Fr2MnCl6 (Fm-3m)

The starting structure is a guess, made by putting other elements into another crystal's structure, with its cell estimated from like compounds, by learned potentials and a fit to DFT's volumes.

Method
We optimised the atoms and lattice with plane-wave r2SCAN in our DFT code, keeping the symmetry. For comparison we relaxed it with the hybrid HSE06 (our DFT code) and PBEsol (our DFT code).

Computing times, on virtual CPUs of a shared AMD EPYC server
Method | k-points | One run
r2SCAN (our DFT code) | 5×5×5 | 73 s on 1 CPU
r2SCAN (VASP) | 5×5×5 | not given
PBEsol (our DFT code) | 5×5×5 | 41 s on 1 CPU
LAK (VASP) | 5×5×5 | not given
r2SCAN+SOC (VASP) | 5×5×5 | not given
MGGAC (VASP) | 5×5×5 | not given
HSE06 (our DFT code) | 2×2×2 | 88 s on 1 CPU
HISS (our DFT code) | 2×2×2 | 1.8 min on 1 CPU
One run is the wall time to compute the 9-atom cell from scratch, at fixed geometry with those k-points, plus any analysis of its bands, orbitals and charges, which differs between methods. Semilocal runs correct the energies, forces and stresses of HSE06 (our DFT code) and HISS (our DFT code) for a coarse k-mesh, and a single run's time leaves them out.

The formation energy's elemental references include antiferromagnetic fcc Mn. The HSE06 k-mesh is coarse, which can put its gap about 0.1 eV off. Bulk Fr2MnCl6 was computed with parallel spins. At its relaxed geometry under PBEsol, the lower of two antiparallel starts ends within 15 meV per magnetic atom, so the true order is left open.

Properties
Band gap (eV): r2SCAN gives 1.56, HSE06 gives 2.34, PBEsol gives 1.54
Formation energy (eV/atom): r2SCAN gives −1.752, HSE06 gives −1.527, PBEsol gives −1.505
Spin moment per atom (μB): r2SCAN gives 0.33, HSE06 gives 0.33, PBEsol gives 0.33
Volume per atom (Å³): r2SCAN gives 31.85, HSE06 gives 33.33, PBEsol gives 30.33
Bulk modulus (GPa): PBEsol gives 11

In r2SCAN the valence edge is mainly Cl p; the conduction edge is mainly Cl p and Mn d.

Stability
At 0 K, r2SCAN finds no imaginary vibration at the zone centre.

Structure
data_Fr2MnCl6
_symmetry_space_group_name_H-M 'Fm-3m'
_symmetry_Int_Tables_number 225
_cell_length_a 10.467
_cell_length_b 10.467
_cell_length_c 10.467
_cell_angle_alpha 90
_cell_angle_beta 90
_cell_angle_gamma 90
loop_
_atom_site_label
_atom_site_fract_x
_atom_site_fract_y
_atom_site_fract_z
Cl1 0 0 0.2186
Mn1 0 0 0
Fr1 0.25 0.25 0.25